Relaxed structures from a DFT study of the aqueous cleavage of the Si-H bond of Si-H on the dimer of a nine-atom cage cut from Si(100) and capped with H (a cluster model of silicon) by water; 3 further explicit waters

They can include metastable forms and fragments. Learned potentials proposed many of the starting structures.

The reactants' complex (22 H, 4 O and 9 Si atoms, singlet), relaxed in B3LYP-D4 in a continuum of water:
35
pbc="F F F"
Si -0.522 -3.311 -1.929
Si -0.013 -2.372 0.169
Si 2.069 -1.295 0.039
Si 1.591 0.418 -1.502
Si 1.676 -0.649 -3.598
Si -0.421 -1.707 -3.649
Si -1.785 0.124 -3.098
Si -0.704 0.927 -1.168
H -0.968 2.364 -0.888
Si -1.422 -0.529 0.534
O -1.428 1.491 4.375
O 1.076 0.497 3.802
O -1.255 3.224 2.243
O 1.309 2.346 1.795
H -1.889 -3.903 -1.887
H 0.435 -4.413 -2.227
H -0.09 -3.411 1.234
H 2.46 -0.766 1.375
H 3.159 -2.184 -0.448
H 2.491 1.598 -1.396
H 2.823 -1.592 -3.7
H 1.775 0.33 -4.717
H -0.751 -2.332 -4.96
H -1.761 1.12 -4.206
H -3.202 -0.245 -2.834
H -1.201 0.027 1.893
H -2.865 -0.863 0.393
H -0.538 1.076 4.25
H -1.385 1.929 5.239
H 1.041 -0.377 3.384
H 1.248 1.127 3.058
H -1.418 2.624 3.014
H -1.858 2.916 1.549
H 0.404 2.736 1.883
H 1.921 3.074 1.977

The products' complex (22 H, 4 O and 9 Si atoms, singlet), relaxed in B3LYP-D4 in a continuum of water:
35
pbc="F F F"
Si 2.339 2.966 -1.592
Si 2.63 0.65 -1.891
Si 2.837 -0.365 0.217
Si 0.702 0.048 1.114
Si 0.805 2.272 1.873
Si 0.54 3.437 -0.15
Si -1.394 2.374 -0.958
Si -0.771 0.114 -0.761
H 1.184 -4.271 -0.715
Si 0.615 -0.323 -2.617
O -2.118 -0.858 -0.592
O -3.239 -0.408 1.923
O -2.199 -2.837 2.709
O -1.645 -3.379 0.087
H 2.092 3.614 -2.911
H 3.59 3.55 -1.031
H 3.778 0.392 -2.805
H 3.104 -1.82 0.058
H 3.924 0.22 1.05
H 0.288 -0.928 2.159
H 2.078 2.579 2.579
H -0.326 2.598 2.786
H 0.382 4.91 0.014
H -2.552 2.693 -0.077
H -1.746 2.751 -2.354
H 0.814 -1.784 -2.829
H 0.091 0.267 -3.879
H -2.888 -3.403 3.088
H -1.941 -1.829 -0.409
H -2.978 -0.506 0.979
H -4.204 -0.33 1.913
H 1.347 -3.545 -0.549
H -2.644 -1.972 2.527
H -1.791 -3.286 1.063
H -0.705 -3.594 -0.017

An intermediate (22 H, 4 O and 9 Si atoms, singlet), relaxed in B3LYP-D4 in a continuum of water:
35
pbc="F F F"
Si 0.854 -2.989 -2.183
Si 1.105 -0.66 -1.983
Si -1.027 0.265 -2.308
Si -2.168 -0.437 -0.371
Si -2.743 -2.657 -0.889
Si -0.689 -3.75 -0.588
Si -0.145 -2.733 1.456
Si -0.484 -0.219 1.294
H -0.753 -0.248 2.766
Si 1.611 -0.03 0.234
O -0.7 1.677 1.331
O 1.067 2.797 2.971
O 0.065 3.588 -0.309
O 2 4.189 1.117
H 0.436 -3.321 -3.577
H 2.17 -3.657 -1.962
H 2.114 -0.166 -2.967
H -1.667 -0.216 -3.566
H -0.946 1.752 -2.401
H -3.363 0.431 -0.137
H -3.746 -3.218 0.063
H -3.336 -2.757 -2.254
H -0.819 -5.237 -0.677
H -1.12 -3.329 2.438
H 1.184 -3.259 1.927
H 2.234 1.327 0.194
H 2.635 -0.944 0.814
H -0.277 2.805 0.23
H -1.573 1.933 1.671
H 0.374 2.322 2.415
H 1.658 2.104 3.307
H 1.224 3.968 0.41
H 0.274 3.242 -1.191
H 2.831 3.817 0.771
H 1.717 3.61 1.956

A reactant or product on its own (14 H, 1 O and 9 Si atoms, singlet), relaxed in B3LYP-D4 in a continuum of water:
24
pbc="F F F"
O 1.632 2.404 2.066
Si 0.72 1.364 1.121
Si -0.657 0.031 2.483
Si -0.992 -1.826 1.08
Si -2.16 -1.159 -0.849
Si -1.082 0.624 -1.941
Si 1.153 0.042 -2.372
Si 1.981 -0.185 -0.182
Si 1.24 -2.302 0.526
Si -0.736 2.389 -0.426
H 2.243 3.008 1.614
H 0.052 -0.396 3.721
H -1.915 0.724 2.873
H -1.702 -2.949 1.753
H -3.542 -0.747 -0.473
H -2.273 -2.315 -1.782
H -1.847 1.025 -3.154
H 1.828 1.151 -3.103
H 1.306 -1.205 -3.169
H 3.453 0.009 -0.069
H 1.387 -3.34 -0.531
H 1.971 -2.763 1.74
H -0.075 3.524 -1.13
H -1.987 2.892 0.205
